Relaxed surfaces of Ta17S4Se3 (P4/nmm)

Miller indices refer to the conventional cell with roughly a = 3.3 Å, c = 77.1 Å. A slab's termination, or an adsorbate's site, needn't be the most stable one. Unless it was free, the lattice is the bulk crystal's, which may come from another functional.

A (001) slab (8 S, 6 Se and 34 Ta atoms), relaxed in r2SCAN+rVV10:
48
Lattice="3.3221 0 0 0 3.3221 0 0 0 89.6685" pbc="T T F"
S 2.492 2.492 7.429
Ta 0.831 0.831 8.455
Ta 2.492 2.492 10.128
Ta 0.831 0.831 11.73
Ta 2.492 2.492 13.348
Ta 0.831 0.831 15.003
Se 2.492 2.492 16.231
S 0.831 0.831 18.777
Ta 2.492 2.492 19.748
Ta 0.831 0.831 21.452
Ta 2.492 2.492 23.055
Ta 0.831 0.831 24.667
Ta 2.492 2.492 26.324
Se 0.831 0.831 27.549
S 2.492 2.492 30.086
Ta 0.831 0.831 31.055
Ta 2.492 2.492 32.759
Ta 0.831 0.831 34.364
Ta 2.492 2.492 35.974
Ta 0.831 0.831 37.629
Se 2.492 2.492 38.856
S 0.831 0.831 41.408
Ta 2.492 2.492 42.368
Ta 0.831 0.831 44.066
Ta 2.492 2.492 45.603
Ta 0.831 0.831 47.3
S 2.492 2.492 48.26
Se 0.831 0.831 50.812
Ta 2.492 2.492 52.039
Ta 0.831 0.831 53.695
Ta 2.492 2.492 55.305
Ta 0.831 0.831 56.909
Ta 2.492 2.492 58.614
S 0.831 0.831 59.583
Se 2.492 2.492 62.119
Ta 0.831 0.831 63.344
Ta 2.492 2.492 65.001
Ta 0.831 0.831 66.613
Ta 2.492 2.492 68.217
Ta 0.831 0.831 69.92
S 2.492 2.492 70.891
Se 0.831 0.831 73.437
Ta 2.492 2.492 74.665
Ta 0.831 0.831 76.32
Ta 2.492 2.492 77.938
Ta 0.831 0.831 79.54
Ta 2.492 2.492 81.213
S 0.831 0.831 82.24
